Relaxed structures from a DFT study of these cases:
- an inhibitor layer of acetone (bound by acetone → C3H5O* + ½ H2) on bare Ru(0001)
- a full inhibitor layer of acetone (bound by acetone → C3H5O* + ½ H2) on bare Ru(0001)

They can include metastable forms and reference structures, such as a clean host or a free molecule. Learned potentials proposed many of the starting structures, and made any amorphous part.

A slab (C18H30O6Ru100), relaxed in r2SCAN+rVV10 with the first 50 atoms held:
154
Lattice="13.485 0 0 -6.7425 11.6784 0 0 0 25" pbc="T T F"
Ru 0 1.557 6
Ru 2.697 1.557 6
Ru 5.394 1.557 6
Ru 8.091 1.557 6
Ru 10.788 1.557 6
Ru -1.349 3.893 6
Ru 1.348 3.893 6
Ru 4.045 3.893 6
Ru 6.742 3.893 6
Ru 9.439 3.893 6
Ru -2.697 6.229 6
Ru 0 6.229 6
Ru 2.697 6.229 6
Ru 5.394 6.229 6
Ru 8.091 6.229 6
Ru -4.046 8.564 6
Ru -1.349 8.564 6
Ru 1.348 8.564 6
Ru 4.045 8.564 6
Ru 6.742 8.564 6
Ru -5.394 10.9 6
Ru -2.697 10.9 6
Ru 0 10.9 6
Ru 2.697 10.9 6
Ru 5.394 10.9 6
Ru 1.348 0.779 8.126
Ru 4.045 0.779 8.126
Ru 6.742 0.779 8.126
Ru 9.439 0.779 8.126
Ru 12.136 0.779 8.126
Ru 0 3.114 8.126
Ru 2.697 3.114 8.126
Ru 5.394 3.114 8.126
Ru 8.091 3.114 8.126
Ru 10.788 3.114 8.126
Ru -1.349 5.45 8.126
Ru 1.348 5.45 8.126
Ru 4.045 5.45 8.126
Ru 6.742 5.45 8.126
Ru 9.439 5.45 8.126
Ru -2.697 7.786 8.126
Ru 0 7.786 8.126
Ru 2.697 7.786 8.126
Ru 5.394 7.786 8.126
Ru 8.091 7.786 8.126
Ru -4.046 10.121 8.126
Ru -1.349 10.121 8.126
Ru 1.348 10.121 8.126
Ru 4.045 10.121 8.126
Ru 6.742 10.121 8.126
Ru 2.703 1.549 10.238
Ru -0.005 1.557 10.244
Ru 5.394 1.567 10.215
Ru 8.082 1.567 10.249
Ru 4.042 3.89 10.25
Ru -2.701 6.22 10.24
Ru 2.691 6.219 10.244
Ru 8.087 6.215 10.242
Ru -4.046 8.572 10.23
Ru 1.344 8.561 10.246
Ru 6.738 8.58 10.245
Ru 10.795 1.558 10.255
Ru -1.354 3.885 10.252
Ru 1.347 3.899 10.253
Ru 6.737 3.899 10.271
Ru 9.435 3.883 10.262
Ru -0.008 6.228 10.264
Ru 5.394 6.214 10.257
Ru -1.347 8.558 10.276
Ru 4.039 8.567 10.253
Ru -5.405 10.896 10.265
Ru -2.708 10.89 10.251
Ru -0.011 10.904 10.257
Ru 2.698 10.896 10.262
Ru 5.394 10.902 10.252
Ru 1.38 0.824 12.296
Ru 6.718 0.784 12.265
Ru 9.384 0.802 12.271
Ru -0.032 3.129 12.27
Ru 2.661 3.085 12.285
Ru 5.38 3.104 12.311
Ru 10.801 3.116 12.34
Ru -1.333 5.435 12.274
Ru 1.327 5.439 12.336
Ru 4.033 5.49 12.342
Ru 6.747 5.451 12.318
Ru 9.481 5.481 12.288
Ru -2.723 7.723 12.305
Ru 2.709 7.761 12.282
Ru 5.405 7.792 12.253
Ru 8.047 7.77 12.34
Ru -4.054 10.114 12.272
Ru -1.386 10.106 12.324
Ru 1.335 10.106 12.316
Ru 4.055 10.133 12.322
Ru 6.775 10.143 12.338
Ru 12.116 0.736 12.364
Ru 4.061 0.76 12.358
Ru 8.086 3.088 12.356
Ru 0.002 7.806 12.371
O 2.313 2.065 14.112
O -3.696 6.551 14.118
H 8.976 1.076 14.223
C 4.728 1.739 14.192
C 7.379 6.837 14.195
H 3.143 7.49 14.208
C 0.76 8.838 14.202
H 1.098 9.933 14.22
H 4.246 10.318 14.22
C 4.596 11.414 14.198
C 8.477 2.08 14.275
H 4.843 2.859 14.261
H 7.275 5.716 14.273
C 3.652 6.486 14.258
C 3.374 1.251 14.37
O 1.555 5.387 14.445
C 8.721 7.337 14.397
O -1.444 9.696 14.382
O 6.783 10.528 14.398
O 10.584 3.164 14.453
C -0.6 8.738 14.633
C 5.951 11.496 14.646
H 10.647 0.359 14.752
H 5.486 1.208 14.766
H 7.546 1.955 14.825
C 9.36 3.088 14.799
C 2.776 5.478 14.795
H 4.578 6.626 14.815
H 6.61 7.369 14.754
H 1.454 8.218 14.757
H -3.599 8.971 15.14
H -4.545 11.301 15.122
C 3.102 0.176 15.38
H 0.56 1.319 15.371
H -1.945 7.227 15.357
C -4.501 8.416 15.401
H -2.802 11.164 15.447
H 8.142 9.102 15.47
C -0.393 0.865 15.641
C -0.993 7.685 15.626
H 12.335 1.646 15.709
H 9.301 5.001 15.74
H -0.231 6.908 15.691
H 2.838 3.581 15.766
C 8.894 4.002 15.891
C 3.246 4.583 15.9
H 7.807 4.031 15.963
H 4.334 4.555 15.965
H 2.941 0.643 16.361
H -4.335 7.95 16.382
H 13.211 0.384 16.62
H -1.112 8.164 16.605
H 9.292 3.615 16.835
H 2.854 4.984 16.841
